Relaxed structures: Be2Zn3S4Se

Shear strain was applied to Be2Zn3S4Se between [100] and [001]. The strain is the decrease of the right angle between them, in hundredths of a radian. Indices refer to the conventional cell of the ordered crystal (I-4m2). Only the atoms relaxed in the strained cells.

Be2Zn3S4Se (I-4m2), +1.2% shear strain between [100] and [001], relaxed in r2SCAN:
{"group": "Cm", "cell": {"a": 26.654, "b": 3.691, "c": 3.691, "beta": 97.27}, "sites": [["Be", "2a", 0.2016, 0, 0.2024], ["Be", "2a", 0.2984, 0.5, 0.797], ["S", "2a", 0.0528, 0, 0.5518], ["S", "2a", 0.1589, 0.5, 0.1594], ["S", "2a", 0.3411, 0.5, 0.3385], ["S", "2a", 0.4472, 0, 0.9449], ["Se", "2a", 0.25, 0, 0.7488], ["Zn", "2a", 0.1056, 0.5, 0.6096], ["Zn", "2a", 0.3944, 0, 0.3952], ["Zn", "2a", 0.5, 0.5, 0.0022]]}

Be2Zn3S4Se (I-4m2), +1.2% shear strain between [100] and [001], relaxed in PBEsol:
{"group": "Cm", "cell": {"a": 26.476, "b": 3.669, "c": 3.669, "beta": 97.28}, "sites": [["Be", "2a", 0.2015, 0, 0.2026], ["Be", "2a", 0.2985, 0.5, 0.7975], ["S", "2a", 0.0529, 0.5, 0.0552], ["S", "2a", 0.1591, 0, 0.6617], ["S", "2a", 0.3409, 0, 0.8405], ["S", "2a", 0.4471, 0.5, 0.4482], ["Se", "2a", 0.25, 0.5, 0.2512], ["Zn", "2a", 0, 0, 0.9978], ["Zn", "2a", 0.1057, 0.5, 0.6049], ["Zn", "2a", 0.3943, 0, 0.3904]]}

Be2Zn3S4Se (I-4m2), +2.4% shear strain between [100] and [001], relaxed in r2SCAN:
{"group": "Cm", "cell": {"a": 26.612, "b": 3.691, "c": 3.692, "beta": 96.6}, "sites": [["Be", "2a", 0.2015, 0, 0.2032], ["Be", "2a", 0.2984, 0.5, 0.7956], ["S", "2a", 0.0528, 0, 0.5509], ["S", "2a", 0.1589, 0.5, 0.16], ["S", "2a", 0.3411, 0.5, 0.336], ["S", "2a", 0.4472, 0, 0.9427], ["Se", "2a", 0.25, 0, 0.7476], ["Zn", "2a", 0.1056, 0.5, 0.6135], ["Zn", "2a", 0.3944, 0, 0.3961], ["Zn", "2a", 0.5, 0.5, 0.0045]]}

Be2Zn3S4Se (I-4m2), +2.4% shear strain between [100] and [001], relaxed in PBEsol:
{"group": "Cm", "cell": {"a": 26.434, "b": 3.669, "c": 3.669, "beta": 96.6}, "sites": [["Be", "2a", 0.2015, 0, 0.2037], ["Be", "2a", 0.2985, 0.5, 0.7965], ["S", "2a", 0.0529, 0.5, 0.0576], ["S", "2a", 0.1591, 0, 0.6644], ["S", "2a", 0.3409, 0, 0.8401], ["S", "2a", 0.4471, 0.5, 0.4493], ["Se", "2a", 0.25, 0.5, 0.2525], ["Zn", "2a", 0, 0, 0.9955], ["Zn", "2a", 0.1057, 0.5, 0.604], ["Zn", "2a", 0.3943, 0, 0.3865]]}

Be2Zn3S4Se (I-4m2), +3.6% shear strain between [100] and [001], relaxed in r2SCAN:
{"group": "Cm", "cell": {"a": 26.57, "b": 3.691, "c": 3.692, "beta": 95.92}, "sites": [["Be", "2a", 0.2015, 0, 0.204], ["Be", "2a", 0.2984, 0.5, 0.7941], ["S", "2a", 0.0529, 0, 0.5499], ["S", "2a", 0.1589, 0.5, 0.1605], ["S", "2a", 0.3412, 0.5, 0.3334], ["S", "2a", 0.4472, 0, 0.9405], ["Se", "2a", 0.25, 0, 0.7464], ["Zn", "2a", 0.1056, 0.5, 0.6174], ["Zn", "2a", 0.3944, 0, 0.397], ["Zn", "2a", 0.5, 0.5, 0.0067]]}

Be2Zn3S4Se (I-4m2), +3.6% shear strain between [100] and [001], relaxed in PBEsol:
{"group": "Cm", "cell": {"a": 26.392, "b": 3.669, "c": 3.67, "beta": 95.92}, "sites": [["Be", "2a", 0.2015, 0, 0.2049], ["Be", "2a", 0.2985, 0.5, 0.7955], ["S", "2a", 0.0528, 0.5, 0.0599], ["S", "2a", 0.1591, 0, 0.667], ["S", "2a", 0.3409, 0, 0.8397], ["S", "2a", 0.4471, 0.5, 0.4503], ["Se", "2a", 0.25, 0.5, 0.2537], ["Zn", "2a", 0, 0, 0.9933], ["Zn", "2a", 0.1057, 0.5, 0.6032], ["Zn", "2a", 0.3943, 0, 0.3826]]}
